Relaxed structures: P4/mmm FePd(101) on P63/mmc Ru(0001)

1 cell of FePd(101) on 2 of Ru(0001), with [010] along [11-20]; the film is strained by +1.7% and +0.0% in the plane and −0.9% along its normal. The learned potential PET-MAD placed the film on the substrate, for up to three pairs of terminations. DFT then relaxed up to 6 Å on each side of the interface, with the rest of the substrate held and the rest of the film rigid, and the same atoms of each slab alone.

The interface (6 Fe, 6 Pd and 12 Ru atoms), relaxed in r2SCAN+rVV10:
24
Lattice="2.6992 0 0 0 4.6751 0 0 0 38.4" pbc="T T F"
Ru 0.001 1.557 7.448
Ru 1.35 3.895 7.448
Ru 1.35 0.779 9.5
Ru 0 3.117 9.5
Ru 2.699 1.557 11.652
Ru 1.349 3.895 11.652
Ru 1.349 0.761 13.804
Ru 2.699 3.104 13.804
Ru 2.699 1.548 15.924
Ru 1.349 3.89 15.934
Ru 1.349 0.766 18.004
Ru 2.699 3.115 18.011
Fe 1.349 3.905 20.146
Pd 0 1.529 20.242
Pd 0 3.271 22.343
Fe 1.349 0.929 22.423
Fe 1.349 2.479 24.51
Pd 0 0.141 24.555
Pd 0 1.767 26.706
Fe 1.349 4.105 26.706
Fe 1.349 1.042 28.872
Pd 0 3.379 28.872
Pd 0 0.316 31.037
Fe 1.349 2.654 31.037

The strained slab of P4/mmm FePd(101) alone (6 Fe and 6 Pd atoms), relaxed in r2SCAN+rVV10:
12
Lattice="2.6992 0 0 0 4.6751 0 0 0 24" pbc="T T F"
Pd 0.003 1.549 6.57
Fe 1.352 3.941 6.689
Fe 1.352 0.813 8.686
Pd 0.002 3.148 8.771
Pd 0.001 0.141 10.896
Fe 1.351 2.484 10.938
Pd 0 1.732 13.083
Fe 1.35 4.069 13.083
Fe 1.35 1.006 15.248
Pd 0 3.344 15.248
Pd 0 0.281 17.414
Fe 1.35 2.619 17.414
